Relaxed structures from a DFT study of the reaction O-H* + HfCp2Me2 → O-Hf(C5H5)2Me* + CH4 (first ligand exchange) on hydroxylated monoclinic HfO2(-111), with 2.3 terminal OH and 2.3 bridging OH per nm²

They can include metastable forms and reference structures, such as a clean host or a free molecule. Learned potentials proposed many of the starting structures, and made any amorphous part.

A slab (C12H28Hf37O78), relaxed in r2SCAN+rVV10 with the first 45 atoms held:
155
Lattice="11.8704 0 0 -4.9449 11.0328 0 0 0 30" pbc="T T F"
H 5.751 0.775 6.004
H 0.148 4.439 6
H 6.411 8.122 6.001
O 6.536 0.742 6.556
O 0.933 4.409 6.553
O 7.196 8.091 6.554
H 7.313 2.317 6.789
H 1.708 5.995 6.787
H -3.897 9.674 6.787
O 7.827 3.063 7.194
O 2.221 6.74 7.193
O -3.384 10.418 7.194
O 10.59 0.437 7.717
O 4.985 4.115 7.717
O -0.62 7.793 7.717
O 4.18 0.523 7.891
O -1.425 4.201 7.891
O 4.84 7.878 7.891
O 1.743 1.992 8.309
Hf 9.5 2.307 8.263
O 8.008 5.67 8.308
Hf 3.895 5.984 8.263
O 2.403 9.348 8.307
Hf -1.71 9.662 8.263
Hf 6.26 0.164 8.485
O 8.253 0.694 8.528
Hf 3.756 2.563 8.468
Hf 0.655 3.841 8.484
O 2.648 4.372 8.528
Hf -1.849 6.241 8.467
Hf 6.92 7.519 8.484
O -2.957 8.05 8.527
Hf 4.416 9.918 8.467
Hf 0.508 0.409 8.787
Hf 6.774 4.087 8.787
Hf 1.168 7.764 8.787
O 5.817 2.115 9.188
O 0.213 5.793 9.187
O 6.478 9.47 9.187
O -0.555 2.245 9.378
O 5.71 5.923 9.378
O 0.105 9.6 9.378
O 8.502 3.201 9.729
O 2.897 6.879 9.728
O -2.708 10.556 9.728
O 3.702 2.77 10.439
O -1.907 6.443 10.432
O 4.36 10.123 10.434
O 6.61 0.156 10.792
O 1.012 3.825 10.792
O 7.274 7.501 10.784
O 0.205 0.298 10.938
O 6.47 3.975 10.941
O 0.864 7.657 10.941
Hf 5.485 1.981 11.306
Hf -0.112 5.654 11.293
Hf 6.153 9.332 11.293
Hf -0.269 2.277 11.539
Hf 5.999 5.954 11.546
O 4.222 0.412 11.615
O -1.383 4.091 11.61
O 4.887 7.769 11.614
Hf 0.389 9.638 11.567
O 9.622 1.682 11.673
O 4.023 5.359 11.68
Hf 2.906 7.177 11.746
O -1.584 9.032 11.68
Hf 8.51 3.494 11.751
Hf -2.694 10.842 11.754
Hf 8.359 0.121 11.983
Hf 2.766 3.796 11.995
Hf -2.851 7.469 11.983
O 2.431 9.157 12.341
O 1.771 1.787 12.353
O 8.036 5.468 12.355
O 7.229 1.951 12.52
O 1.633 5.633 12.501
O -3.975 9.302 12.502
O -1.059 6.675 12.841
O 5.215 10.361 12.844
O 4.553 2.995 12.876
O -0.29 2.535 13.567
O 5.995 6.22 13.576
O 0.38 9.908 13.602
O 8.803 3.522 13.921
O 3.204 7.211 13.905
O -2.398 10.856 13.933
O 2.417 3.672 14.083
O -3.185 7.328 14.082
O 3.095 11.02 14.081
Hf 1.464 1.674 14.481
Hf 7.735 5.356 14.511
Hf 2.134 9.036 14.489
O -0.008 5.064 14.747
O 6.268 8.751 14.746
O 5.593 1.392 14.848
Hf 7.585 1.925 14.806
Hf 1.986 5.617 14.785
Hf -1.111 6.881 14.802
Hf -3.611 9.275 14.799
Hf 5.162 10.565 14.805
Hf 4.484 3.224 14.858
O 0.247 0.096 15.013
Hf -1.263 3.467 15.029
O 6.514 3.774 15.01
Hf 5.006 7.152 15.028
O 0.903 7.447 14.984
Hf -0.614 10.812 15.124
O 9.67 1.57 15.416
O 4.052 5.274 15.389
O -1.539 8.882 15.397
O 3.228 1.67 15.506
O -2.345 5.335 15.579
O 3.938 9.018 15.563
O 0.428 2.726 16.094
O 6.682 6.396 16.107
O 1.171 10.025 16.079
H 0.941 3.5 16.452
H 7.2 7.141 16.504
H 1.682 10.774 16.474
O 1.715 5.039 16.732
O 7.371 1.332 16.763
O -3.878 8.733 16.752
H 8.227 1.265 17.198
H 2.554 4.978 17.2
H -3.048 8.662 17.233
H 4.683 0.518 17.33
H 2.914 0.05 17.374
H 5.231 2.834 17.416
H 3.458 3.186 17.362
C -1.063 11.025 17.874
H 1.106 1.818 18.041
C 4.354 3.173 17.99
H -0.756 9.998 18.062
H 4.568 4.193 18.326
H 1.582 10.875 18.936
H 6.916 2.476 19.022
C 1.458 1.813 19.063
H 1.872 3.962 19.437
Hf 3.939 1.552 19.511
H -3.565 10.692 19.6
C 6.202 0.5 19.726
C 6.411 1.894 19.775
C 1.871 2.945 19.799
C 1.602 0.676 19.888
C 5.462 0.126 20.877
C 5.799 2.386 20.954
C 2.116 1.098 21.133
C 2.291 2.507 21.078
H 0.187 10.16 21.122
H 5.771 3.419 21.27
C 5.234 1.29 21.644
H 2.657 3.133 21.879
H 2.339 0.462 21.976
H 4.697 1.339 22.578

A slab (C12H28Hf37O78), relaxed in r2SCAN+rVV10 with the first 45 atoms held:
155
Lattice="11.8704 0 0 -4.9449 11.0328 0 0 0 30" pbc="T T F"
H 5.751 0.775 6.004
H 0.148 4.439 6
H 6.411 8.122 6.001
O 6.536 0.742 6.556
O 0.933 4.409 6.553
O 7.196 8.091 6.554
H 7.313 2.317 6.789
H 1.708 5.995 6.787
H -3.897 9.674 6.787
O 7.827 3.063 7.194
O 2.221 6.74 7.193
O -3.384 10.418 7.194
O 10.59 0.437 7.717
O 4.985 4.115 7.717
O -0.62 7.793 7.717
O 4.18 0.523 7.891
O -1.425 4.201 7.891
O 4.84 7.878 7.891
O 1.743 1.992 8.309
Hf 9.5 2.307 8.263
O 8.008 5.67 8.308
Hf 3.895 5.984 8.263
O 2.403 9.348 8.307
Hf -1.71 9.662 8.263
Hf 6.26 0.164 8.485
O 8.253 0.694 8.528
Hf 3.756 2.563 8.468
Hf 0.655 3.841 8.484
O 2.648 4.372 8.528
Hf -1.849 6.241 8.467
Hf 6.92 7.519 8.484
O -2.957 8.05 8.527
Hf 4.416 9.918 8.467
Hf 0.508 0.409 8.787
Hf 6.774 4.087 8.787
Hf 1.168 7.764 8.787
O 5.817 2.115 9.188
O 0.213 5.793 9.187
O 6.478 9.47 9.187
O -0.555 2.245 9.378
O 5.71 5.923 9.378
O 0.105 9.6 9.378
O 8.502 3.201 9.729
O 2.897 6.879 9.728
O -2.708 10.556 9.728
O 3.697 2.758 10.433
O -1.909 6.443 10.433
O 4.361 10.12 10.435
O 6.612 0.149 10.792
O 1.006 3.823 10.785
O 7.275 7.504 10.79
O 0.206 0.298 10.938
O 6.47 3.974 10.937
O 0.864 7.659 10.941
Hf 5.493 1.974 11.294
Hf -0.115 5.655 11.292
Hf 6.154 9.334 11.296
Hf -0.27 2.274 11.543
Hf 5.998 5.952 11.545
O 4.225 0.412 11.622
O -1.382 4.088 11.617
O 4.889 7.768 11.623
Hf 0.39 9.635 11.578
O 9.622 1.68 11.673
O 4.02 5.36 11.668
Hf 2.905 7.176 11.747
O -1.584 9.035 11.686
Hf 8.51 3.49 11.752
Hf -2.691 10.848 11.754
Hf 8.359 0.118 11.987
Hf 2.756 3.802 11.973
Hf -2.85 7.47 11.986
O 1.768 1.789 12.355
O 8.034 5.463 12.354
O 2.435 9.153 12.35
O 7.229 1.948 12.516
O 1.629 5.638 12.492
O -3.966 9.312 12.509
O 4.556 3.007 12.839
O -1.06 6.675 12.838
O 5.216 10.364 12.845
O -0.289 2.526 13.576
O 5.981 6.193 13.579
O 0.381 9.892 13.613
O 8.8 3.513 13.926
O 3.203 7.194 13.915
O -2.388 10.888 13.959
O 2.419 3.682 14.053
O -3.2 7.315 14.077
O 3.095 11.017 14.085
Hf 1.467 1.688 14.498
Hf 7.737 5.351 14.51
Hf 2.13 9.031 14.498
O -0.005 5.05 14.738
O 6.267 8.741 14.733
O 5.586 1.39 14.808
Hf 7.584 1.919 14.815
Hf 4.492 3.237 14.794
Hf 1.981 5.605 14.796
Hf -1.113 6.873 14.798
Hf -3.605 9.272 14.798
Hf 5.165 10.561 14.807
O 0.251 0.091 15.014
Hf -1.264 3.459 15.039
O 6.512 3.768 15.016
Hf 5.008 7.148 15.03
O 0.905 7.435 15.003
Hf -0.613 10.834 15.136
O -1.543 8.859 15.345
O 9.661 1.562 15.426
O 4.054 5.251 15.42
O 3.241 1.753 15.541
O -2.343 5.328 15.577
O 3.94 9.012 15.566
O 0.418 2.709 16.106
O 6.683 6.391 16.103
O 1.178 10.037 16.087
H 0.929 3.476 16.484
H 7.197 7.139 16.5
H 1.676 10.79 16.493
O 1.703 4.998 16.732
O -3.898 8.73 16.744
O 7.332 1.347 16.773
H 8.172 1.295 17.24
H 2.515 4.962 17.245
H -2.211 10.949 17.205
H -3.116 8.653 17.298
H 4.392 0.641 17.448
H -0.764 9.857 17.483
C -1.222 10.83 17.648
H 2.207 2.249 18.141
H 0.54 0.247 18.708
H 1.219 9.629 18.792
C 2.036 1.837 19.125
H 6.265 1.235 19.163
C 1.145 0.783 19.426
H -1.804 8.154 19.566
H -3.418 8.887 19.598
C 0.92 10.145 19.694
C 5.916 0.516 19.892
Hf -1.474 10.933 19.89
C -2.425 8.911 20.059
C 2.686 2.216 20.319
H 3.423 2.999 20.419
C 1.225 0.522 20.812
C 0.386 9.557 20.859
H 0.213 8.505 21.017
H -2.551 8.572 21.094
C 5.422 0.79 21.184
H -4.27 10.796 21.345
C 2.184 1.4 21.369
H 5.331 1.766 21.637
C 0.095 10.595 21.779
H 2.472 1.453 22.408
H -0.325 10.469 22.766

A slab (C12H28Hf37O78), relaxed in r2SCAN+rVV10 with the first 45 atoms held:
155
Lattice="11.8704 0 0 -4.9449 11.0328 0 0 0 30" pbc="T T F"
H 5.751 0.775 6.004
H 0.148 4.439 6
H 6.411 8.122 6.001
O 6.536 0.742 6.556
O 0.933 4.409 6.553
O 7.196 8.091 6.554
H 7.313 2.317 6.789
H 1.708 5.995 6.787
H -3.897 9.674 6.787
O 7.827 3.063 7.194
O 2.221 6.74 7.193
O -3.384 10.418 7.194
O 10.59 0.437 7.717
O 4.985 4.115 7.717
O -0.62 7.793 7.717
O 4.18 0.523 7.891
O -1.425 4.201 7.891
O 4.84 7.878 7.891
O 1.743 1.992 8.309
Hf 9.5 2.307 8.263
O 8.008 5.67 8.308
Hf 3.895 5.984 8.263
O 2.403 9.348 8.307
Hf -1.71 9.662 8.263
Hf 6.26 0.164 8.485
O 8.253 0.694 8.528
Hf 3.756 2.563 8.468
Hf 0.655 3.841 8.484
O 2.648 4.372 8.528
Hf -1.849 6.241 8.467
Hf 6.92 7.519 8.484
O -2.957 8.05 8.527
Hf 4.416 9.918 8.467
Hf 0.508 0.409 8.787
Hf 6.774 4.087 8.787
Hf 1.168 7.764 8.787
O 5.817 2.115 9.188
O 0.213 5.793 9.187
O 6.478 9.47 9.187
O -0.555 2.245 9.378
O 5.71 5.923 9.378
O 0.105 9.6 9.378
O 8.502 3.201 9.729
O 2.897 6.879 9.728
O -2.708 10.556 9.728
O 3.695 2.764 10.433
O -1.904 6.445 10.436
O 4.357 10.115 10.432
O 6.611 0.145 10.784
O 1.009 3.826 10.789
O 7.273 7.504 10.792
O 0.205 0.297 10.937
O 6.469 3.982 10.941
O 0.866 7.653 10.938
Hf 5.491 1.977 11.292
Hf -0.113 5.656 11.295
Hf 6.153 9.329 11.293
Hf -0.267 2.276 11.546
Hf 0.389 9.629 11.543
O 4.224 0.41 11.618
O -1.377 4.091 11.619
Hf 5.995 5.959 11.578
O 4.885 7.767 11.62
O 9.627 1.682 11.671
Hf 8.511 3.499 11.748
O 4.019 5.357 11.684
O -1.588 9.034 11.675
Hf 2.914 7.17 11.754
Hf -2.701 10.845 11.753
Hf 8.361 0.124 11.974
Hf 2.754 3.792 11.984
Hf -2.851 7.474 11.989
O 1.769 1.786 12.355
O 8.04 5.476 12.351
O 2.429 9.144 12.354
O 7.235 1.959 12.49
O 1.635 5.633 12.51
O -3.98 9.305 12.514
O 4.545 3 12.836
O -1.05 6.682 12.849
O 5.216 10.362 12.838
O -0.28 2.527 13.579
O 5.984 6.218 13.612
O 0.37 9.878 13.575
O 8.812 3.516 13.914
O -2.409 10.87 13.927
O 3.216 7.204 13.954
O 8.024 0.002 14.055
O 2.412 3.642 14.077
O -3.171 7.342 14.087
Hf 1.474 1.676 14.51
Hf 7.736 5.353 14.498
Hf 2.126 9.04 14.493
O 5.597 1.374 14.729
Hf 7.59 1.927 14.797
Hf 4.496 3.197 14.796
O 0.004 5.067 14.756
Hf 1.998 5.598 14.793
Hf -1.103 6.885 14.811
O 6.247 8.746 14.809
Hf -3.625 9.275 14.822
Hf 5.155 10.589 14.792
O 0.245 0.094 15.01
Hf -1.258 3.468 15.036
O 6.51 3.758 14.99
O 0.91 7.447 15.013
Hf -0.602 10.815 15.037
Hf 4.995 7.149 15.141
O 9.66 1.571 15.414
O 4.065 5.19 15.367
O -1.549 8.918 15.429
O 3.902 9.093 15.527
O 3.264 1.654 15.579
O -2.327 5.334 15.563
O 0.422 2.711 16.105
O 6.774 6.35 16.081
O 1.083 10.07 16.107
H 0.94 3.454 16.504
H 7.27 7.078 16.525
H 1.589 10.844 16.478
O 7.29 1.342 16.729
O 1.75 5.042 16.751
O -3.893 8.737 16.78
H 2.601 4.935 17.187
H 8.073 1.298 17.286
H 3.492 7.432 17.298
H -3.07 8.689 17.277
H 5.25 7.932 17.379
H 3.579 10.006 17.609
H 4.774 6.209 17.735
C 4.473 7.254 17.747
H 6.186 10.011 18.293
C 3.975 10.126 18.607
H 1.857 6.195 19.016
C 5.344 10.125 18.965
H 7.136 7.896 19.707
H 4.018 4.835 19.846
H 2.132 10.246 19.839
C 3.21 10.213 19.79
C 2.41 6.374 19.929
Hf 4.349 7.999 19.889
H 6.565 6.305 20.232
C 3.543 5.652 20.369
C 6.441 7.383 20.381
C 5.425 10.222 20.372
H 1.338 8.097 20.833
C 2.144 7.382 20.88
C 4.108 10.267 20.887
H 6.334 10.233 20.952
H 6.765 7.602 21.404
C 3.972 6.203 21.596
C 3.115 7.284 21.91
H 3.835 10.355 21.928
H 4.819 5.874 22.175
H 3.172 7.904 22.791

A slab (C12H28Hf37O78), relaxed in r2SCAN+rVV10 with the first 45 atoms held:
155
Lattice="11.8704 0 0 -4.9449 11.0328 0 0 0 30" pbc="T T F"
H 5.751 0.775 6.004
H 0.148 4.439 6
H 6.411 8.122 6.001
O 6.536 0.742 6.556
O 0.933 4.409 6.553
O 7.196 8.091 6.554
H 7.313 2.317 6.789
H 1.708 5.995 6.787
H -3.897 9.674 6.787
O 7.827 3.063 7.194
O 2.221 6.74 7.193
O -3.384 10.418 7.194
O 10.59 0.437 7.717
O 4.985 4.115 7.717
O -0.62 7.793 7.717
O 4.18 0.523 7.891
O -1.425 4.201 7.891
O 4.84 7.878 7.891
O 1.743 1.992 8.309
Hf 9.5 2.307 8.263
O 8.008 5.67 8.308
Hf 3.895 5.984 8.263
O 2.403 9.348 8.307
Hf -1.71 9.662 8.263
Hf 6.26 0.164 8.485
O 8.253 0.694 8.528
Hf 3.756 2.563 8.468
Hf 0.655 3.841 8.484
O 2.648 4.372 8.528
Hf -1.849 6.241 8.467
Hf 6.92 7.519 8.484
O -2.957 8.05 8.527
Hf 4.416 9.918 8.467
Hf 0.508 0.409 8.787
Hf 6.774 4.087 8.787
Hf 1.168 7.764 8.787
O 5.817 2.116 9.188
O 0.213 5.793 9.187
O 6.478 9.47 9.187
O -0.556 2.245 9.378
O 5.71 5.923 9.378
O 0.104 9.6 9.378
O 8.502 3.201 9.728
O 2.897 6.879 9.728
O -2.708 10.556 9.728
O 3.698 2.765 10.433
O -1.905 6.446 10.433
O 4.362 10.126 10.439
O 6.617 0.147 10.791
O 1.009 3.823 10.784
O 7.27 7.511 10.792
O 0.205 0.297 10.94
O 6.47 3.98 10.941
O 0.865 7.654 10.938
Hf 5.493 1.977 11.293
Hf -0.113 5.654 11.293
Hf 6.146 9.336 11.306
Hf -0.267 2.276 11.545
Hf 0.391 9.632 11.538
O 4.222 0.413 11.609
O -1.379 4.091 11.613
Hf 5.995 5.961 11.568
O 4.881 7.768 11.614
O 9.628 1.681 11.68
Hf 8.511 3.499 11.746
O 4.021 5.354 11.68
O -1.589 9.037 11.672
Hf 2.911 7.165 11.754
Hf -2.701 10.849 11.751
Hf 8.371 0.118 11.995
Hf 2.754 3.791 11.984
Hf -2.852 7.476 11.983
O 8.036 5.48 12.341
O 1.771 1.79 12.355
O 2.431 9.143 12.352
O 7.238 1.955 12.501
O 1.631 5.624 12.502
O -3.981 9.306 12.52
O 4.546 2.997 12.842
O -1.051 6.684 12.843
O 5.214 10.351 12.875
O -0.27 2.542 13.574
O 5.985 6.231 13.602
O 0.37 9.891 13.567
O 8.809 3.534 13.905
O 3.207 7.178 13.932
O -2.407 10.877 13.921
O 2.42 3.65 14.082
O -3.17 7.343 14.081
O 3.076 11.027 14.083
Hf 1.47 1.679 14.511
Hf 7.74 5.36 14.49
Hf 2.125 9.029 14.48
O 5.597 1.386 14.748
O 0.002 5.074 14.744
Hf 7.59 1.94 14.785
Hf 4.494 3.203 14.803
Hf 1.993 5.598 14.798
Hf -1.103 6.888 14.804
Hf -3.625 9.28 14.807
O 6.254 8.748 14.85
Hf 5.144 10.579 14.857
O 0.249 0.097 15.011
Hf -1.26 3.475 15.027
O 6.507 3.769 14.98
O 0.907 7.451 15.014
Hf -0.603 10.822 15.029
Hf 4.991 7.135 15.126
O 9.658 1.597 15.385
O 4.066 5.205 15.396
O -1.54 8.926 15.418
O 3.888 9.026 15.505
O 3.26 1.657 15.578
O -2.327 5.341 15.564
O 0.417 2.719 16.105
O 6.775 6.347 16.08
O 1.088 10.079 16.094
H 0.934 3.464 16.503
H 7.286 7.094 16.479
H 1.602 10.85 16.456
O 7.323 1.367 16.734
O 1.724 5.052 16.749
O -3.837 8.685 16.764
H 8.165 1.312 17.198
H 2.553 4.985 17.233
H -2.979 8.614 17.195
H 5.342 7.868 17.336
H 4.114 10.549 17.347
H 3.571 7.412 17.369
H 5.888 10.201 17.42
C 4.534 7.351 17.878
H 1.737 9.065 18.023
C 5.003 10.535 17.985
H 4.832 6.323 18.072
H 10.156 0.52 18.328
H 7.131 7.137 19.021
C 2.089 9.121 19.043
H -4.298 9.763 18.983
H 7.409 0.261 19.292
Hf 4.574 8.922 19.508
H 2.046 7 19.705
C 2.481 10.3 19.713
C 6.816 7.839 19.777
C 7.056 9.228 19.762
C 2.253 8.035 19.933
C 6.063 7.535 20.94
C 6.453 9.788 20.915
C 2.909 9.944 21.015
H 5.712 6.556 21.233
C 2.754 8.538 21.153
H 6.447 10.835 21.18
C 5.86 8.739 21.652
H 3.265 10.621 21.776
H 2.982 7.956 22.033
H 5.322 8.844 22.581

A slab (C11H24Hf37O78), relaxed in r2SCAN+rVV10 with the first 45 atoms held:
150
Lattice="11.8704 0 0 -4.9449 11.0328 0 0 0 30" pbc="T T F"
H 5.751 0.775 6.004
H 0.148 4.439 6
H 6.411 8.122 6.001
O 6.536 0.742 6.556
O 0.933 4.409 6.553
O 7.196 8.091 6.554
H 7.313 2.317 6.789
H 1.708 5.995 6.787
H -3.897 9.674 6.787
O 7.827 3.063 7.194
O 2.221 6.74 7.193
O -3.384 10.418 7.194
O 10.59 0.437 7.717
O 4.985 4.115 7.717
O -0.62 7.793 7.717
O 4.18 0.523 7.891
O -1.425 4.201 7.891
O 4.84 7.878 7.891
O 1.743 1.992 8.309
Hf 9.5 2.307 8.263
O 8.008 5.67 8.308
Hf 3.895 5.984 8.263
O 2.403 9.348 8.307
Hf -1.71 9.662 8.263
Hf 6.26 0.164 8.485
O 8.253 0.694 8.528
Hf 3.756 2.563 8.468
Hf 0.655 3.841 8.484
O 2.648 4.372 8.528
Hf -1.849 6.241 8.467
Hf 6.92 7.519 8.484
O -2.957 8.05 8.527
Hf 4.416 9.918 8.467
Hf 0.508 0.409 8.787
Hf 6.774 4.087 8.787
Hf 1.168 7.764 8.787
O 5.817 2.115 9.188
O 0.213 5.793 9.187
O 6.478 9.47 9.187
O -0.555 2.245 9.378
O 5.71 5.923 9.378
O 0.105 9.6 9.378
O 8.502 3.201 9.729
O 2.897 6.879 9.728
O -2.708 10.556 9.728
O 3.699 2.764 10.433
O -1.908 6.446 10.434
O 4.358 10.117 10.435
O 6.612 0.147 10.789
O 1.007 3.825 10.785
O 7.274 7.502 10.79
O 0.206 0.298 10.938
O 6.47 3.975 10.937
O 0.865 7.659 10.941
Hf 5.492 1.975 11.295
Hf -0.115 5.655 11.292
Hf 6.154 9.332 11.296
Hf -0.269 2.275 11.542
Hf 5.997 5.951 11.544
O 4.224 0.413 11.616
O -1.381 4.088 11.615
O 4.889 7.768 11.627
Hf 0.391 9.637 11.572
O 9.624 1.679 11.671
O 4.019 5.361 11.67
Hf 2.903 7.177 11.749
O -1.582 9.035 11.689
Hf 8.511 3.489 11.75
Hf -2.693 10.847 11.756
Hf 8.358 0.118 11.986
Hf 2.757 3.802 11.977
Hf -2.851 7.472 11.99
O 1.773 1.792 12.35
O 8.037 5.463 12.353
O 2.43 9.151 12.359
O 7.233 1.948 12.509
O 1.63 5.636 12.496
O -3.967 9.308 12.507
O 4.558 3.009 12.843
O -1.062 6.675 12.841
O 5.214 10.368 12.839
O -0.281 2.53 13.573
O 5.98 6.18 13.578
O 0.392 9.924 13.605
O 8.804 3.513 13.923
O 3.199 7.199 13.919
O -2.397 10.892 13.951
O 2.423 3.674 14.063
O -3.205 7.313 14.088
O 3.096 11.014 14.086
Hf 1.476 1.685 14.49
Hf 7.74 5.344 14.501
Hf 2.124 9.039 14.512
O -0.006 5.054 14.74
O 6.253 8.734 14.709
O 5.596 1.392 14.787
Hf 7.591 1.916 14.822
Hf 4.5 3.227 14.802
Hf 1.983 5.602 14.802
Hf -1.113 6.878 14.799
Hf -3.608 9.271 14.812
Hf 5.16 10.558 14.799
O 0.246 0.091 15.001
Hf -1.258 3.457 15.037
O 6.517 3.769 15.024
Hf 5.002 7.145 15.019
O 0.905 7.44 15.006
Hf -0.607 10.833 15.121
O -1.517 8.875 15.299
O 9.676 1.56 15.416
O 4.057 5.25 15.416
O 3.258 1.723 15.541
O -2.345 5.324 15.579
O 3.933 9.014 15.578
O 0.425 2.702 16.101
O 6.686 6.396 16.108
O 1.13 10.048 16.104
H 0.94 3.458 16.494
H 7.203 7.148 16.474
H 1.633 10.793 16.525
O 1.699 5.004 16.732
O -3.842 8.786 16.738
O 7.34 1.324 16.754
H 2.834 0.257 17.168
H 8.147 1.281 17.274
H 2.5 4.958 17.261
H -0.087 0.652 17.385
H -0.927 9.911 17.406
H 8.936 6.176 17.751
H -0.648 7.582 17.907
C -1.64 10.596 17.875
H 5.409 9.532 18.183
C -0.024 0.149 18.339
H 3.852 0.18 18.592
C -2.626 6.798 18.578
Hf -3.333 9.24 18.553
C -1.43 7.534 18.654
C 6.158 10.058 18.761
C 0.863 0.498 19.383
H 1.566 1.316 19.36
C 8.496 7.056 19.752
C -1.416 8.23 19.892
H 7.537 6.626 19.996
C 6.59 9.706 20.062
H -0.63 8.884 20.237
C -4.276 10.627 20.45
C -2.604 7.916 20.578
H 6.207 8.893 20.66
H -3.747 10.634 21.391
H -2.892 8.283 21.551

A slab (C11H24Hf37O78), relaxed in r2SCAN+rVV10 with the first 45 atoms held:
150
Lattice="11.8704 0 0 -4.9449 11.0328 0 0 0 30" pbc="T T F"
H 5.751 0.775 6.004
H 0.148 4.439 6
H 6.411 8.122 6.001
O 6.536 0.742 6.556
O 0.933 4.409 6.553
O 7.196 8.091 6.554
H 7.313 2.317 6.789
H 1.708 5.995 6.787
H -3.897 9.674 6.787
O 7.827 3.063 7.194
O 2.221 6.74 7.193
O -3.384 10.418 7.194
O 10.59 0.437 7.717
O 4.985 4.115 7.717
O -0.62 7.793 7.717
O 4.18 0.523 7.891
O -1.425 4.201 7.891
O 4.84 7.878 7.891
O 1.743 1.992 8.309
Hf 9.5 2.307 8.263
O 8.008 5.67 8.308
Hf 3.895 5.984 8.263
O 2.403 9.348 8.307
Hf -1.71 9.662 8.263
Hf 6.26 0.164 8.485
O 8.253 0.694 8.528
Hf 3.756 2.563 8.468
Hf 0.655 3.841 8.484
O 2.648 4.372 8.528
Hf -1.849 6.241 8.467
Hf 6.92 7.519 8.484
O -2.957 8.05 8.527
Hf 4.416 9.918 8.467
Hf 0.508 0.409 8.787
Hf 6.774 4.087 8.787
Hf 1.168 7.764 8.787
O 5.817 2.115 9.188
O 0.213 5.793 9.187
O 6.478 9.47 9.187
O -0.555 2.245 9.378
O 5.71 5.923 9.378
O 0.105 9.6 9.378
O 8.502 3.201 9.729
O 2.897 6.879 9.728
O -2.708 10.556 9.728
O 3.699 2.764 10.433
O -1.908 6.446 10.434
O 4.358 10.117 10.435
O 6.612 0.147 10.789
O 1.007 3.825 10.785
O 7.274 7.502 10.79
O 0.206 0.298 10.938
O 6.47 3.975 10.937
O 0.865 7.659 10.941
Hf 5.492 1.975 11.295
Hf -0.115 5.655 11.292
Hf 6.154 9.332 11.296
Hf -0.269 2.275 11.541
Hf 5.997 5.952 11.544
O 4.224 0.413 11.615
O -1.381 4.088 11.615
O 4.889 7.768 11.627
Hf 0.391 9.637 11.572
O 9.624 1.679 11.671
O 4.02 5.361 11.67
Hf 2.904 7.177 11.749
O -1.582 9.035 11.689
Hf 8.511 3.488 11.75
Hf -2.693 10.847 11.756
Hf 8.358 0.118 11.986
Hf 2.757 3.801 11.977
Hf -2.851 7.472 11.99
O 1.773 1.792 12.349
O 8.037 5.463 12.353
O 2.43 9.151 12.359
O 7.233 1.948 12.509
O 1.63 5.636 12.496
O -3.967 9.308 12.507
O 4.558 3.01 12.843
O -1.061 6.675 12.84
O 5.214 10.368 12.839
O -0.281 2.529 13.572
O 5.98 6.18 13.579
O 0.392 9.924 13.605
O 8.804 3.513 13.923
O 3.2 7.2 13.919
O -2.397 10.892 13.951
O 2.423 3.674 14.062
O -3.205 7.313 14.087
O 3.097 11.015 14.086
Hf 1.476 1.685 14.49
Hf 7.74 5.345 14.501
Hf 2.125 9.039 14.513
O -0.005 5.054 14.74
O 6.253 8.735 14.71
O 5.596 1.392 14.787
Hf 7.591 1.916 14.822
Hf 4.501 3.227 14.802
Hf 1.983 5.603 14.801
Hf -1.112 6.878 14.799
Hf -3.609 9.271 14.812
Hf 5.161 10.559 14.8
O 0.246 0.091 15.002
Hf -1.258 3.457 15.035
O 6.517 3.768 15.024
Hf 5.002 7.145 15.02
O 0.906 7.44 15.006
Hf -0.607 10.833 15.12
O -1.516 8.875 15.296
O 9.676 1.561 15.416
O 4.056 5.25 15.417
O 3.257 1.724 15.541
O -2.344 5.324 15.577
O 3.933 9.015 15.579
O 0.425 2.703 16.1
O 6.687 6.396 16.108
O 1.13 10.047 16.106
H 0.939 3.459 16.494
H 7.204 7.149 16.475
H 1.633 10.794 16.524
O 1.697 5.006 16.732
O -3.843 8.785 16.737
O 7.339 1.324 16.753
H 2.83 0.254 17.164
H 8.145 1.279 17.276
H 2.498 4.96 17.26
H -0.072 0.664 17.395
H -0.923 9.914 17.401
H 8.977 6.182 17.715
H -0.619 7.606 17.928
C -1.64 10.596 17.872
H 5.417 9.542 18.173
C -0.012 0.154 18.346
H 3.852 0.185 18.584
C -2.601 6.796 18.554
Hf -3.329 9.237 18.553
C -1.414 7.541 18.659
C 6.165 10.063 18.758
C 0.871 0.495 19.395
H 1.577 1.311 19.38
C 8.497 7.035 19.717
H 7.536 6.594 19.936
C -1.428 8.222 19.906
C 6.593 9.701 20.058
H -0.654 8.879 20.272
C -4.272 10.618 20.455
C -2.625 7.89 20.568
H 6.207 8.885 20.649
H -3.746 10.616 21.397
H -2.932 8.24 21.541
